Na2POF5 (Imm2)

This crystal was built from Ag2AsOF5 (Imm2; itself a constructed crystal) by replacing As by P, then replacing Ag by Na.

PBEsol: plane-wave DFT (our DFT code), gave the structure
HSE06: hybrid DFT (our DFT code), relaxed for itself
SevenNet-0: machine-learned potential, relaxed for itself

Computing times, on virtual CPUs of a shared Intel Xeon server
Method | k-points | One run
PBEsol (our DFT code) | 6×6×6 | 54 s on 1 CPU
r2SCAN (our DFT code) | 6×6×6 | 55 s on 1 CPU
MS1 (VASP) | 6×6×6 | not given
r2SCANh (our DFT code) | 3×3×3 | 72 s on 1 CPU
HSE06 (our DFT code) | 3×3×3 | 55 s on 1 CPU
HSE06 (VASP) | 3×3×3 | not given
RPA@r2SCAN (VASP) | n/a | not given
SevenNet-0 | n/a | under 1 s on 1 CPU
One run is the wall time to compute the 9-atom cell from scratch, at fixed geometry with those k-points, plus any analysis of its bands, orbitals and charges, which differs between methods. Semilocal runs correct the energies, forces and stresses of r2SCANh (our DFT code), HSE06 (our DFT code) and HSE06 (VASP) for a coarse k-mesh, and a single run's time leaves them out. The RPA's time for a cell covers about twenty starts of its program, on the primitive cell and several k-meshes, which count as one run.

A machine-learned potential finds that this structure, once disturbed, distorts and gains at least 11 meV per atom. The formation energy's elemental references include orthorhombic P. The HSE06 k-mesh is coarse, which can put its gap about 0.05 eV off.

data_Na2POF5
_symmetry_space_group_name_H-M 'Imm2'
_symmetry_Int_Tables_number 44
_cell_length_a 6.044
_cell_length_b 7.205
_cell_length_c 6.128
_cell_angle_alpha 90
_cell_angle_beta 90
_cell_angle_gamma 90
loop_
_atom_site_label
_atom_site_fract_x
_atom_site_fract_y
_atom_site_fract_z
O1 0 0 0.8123
F1 0 0 0.2811
F2 0.2789 0 0.5311
F3 0 0.2292 0.5315
P1 0 0 0.5631
Na1 0 0.2393 0.0397

Na has 3 F at 2.27 to 2.31 and 1 O at 2.22 Å; P has 5 F at 1.66 to 1.73 and 1 O at 1.53 Å.

At 0 K, PBEsol finds it unstable, with imaginary vibration at the zone centre (down to 67i cm⁻¹). The RPA's numerical error is about 5 meV per atom in a crystal with a clear gap and 15 in one without, or at times three times that, so it doesn't resolve smaller differences. In RPA@r2SCAN (VASP), at the PBEsol geometry and so with some strain energy, this crystal's formation energy from the elements is −2.675 eV/atom.

Property | PBEsol | HSE06 | SevenNet-0
Band gap (eV) | 4.70 | 6.51 | n/a
Formation energy (eV/atom) | −2.582 | −2.658 | −2.528
Volume per atom (Å³) | 14.82 | 14.81 | 15.22
Harmonic-mean electron mass (m_e) | 0.613 | 0.607 | n/a
Mean electronic permittivity | 1.81 | n/a | n/a
Highest TO phonon at Γ (cm⁻¹) | 1050 | 1082 | 1069

In PBEsol the gap is nearly direct; the valence edge is mainly O p. In GPAW, PBEsol gives a volume per atom of 14.38 Å³.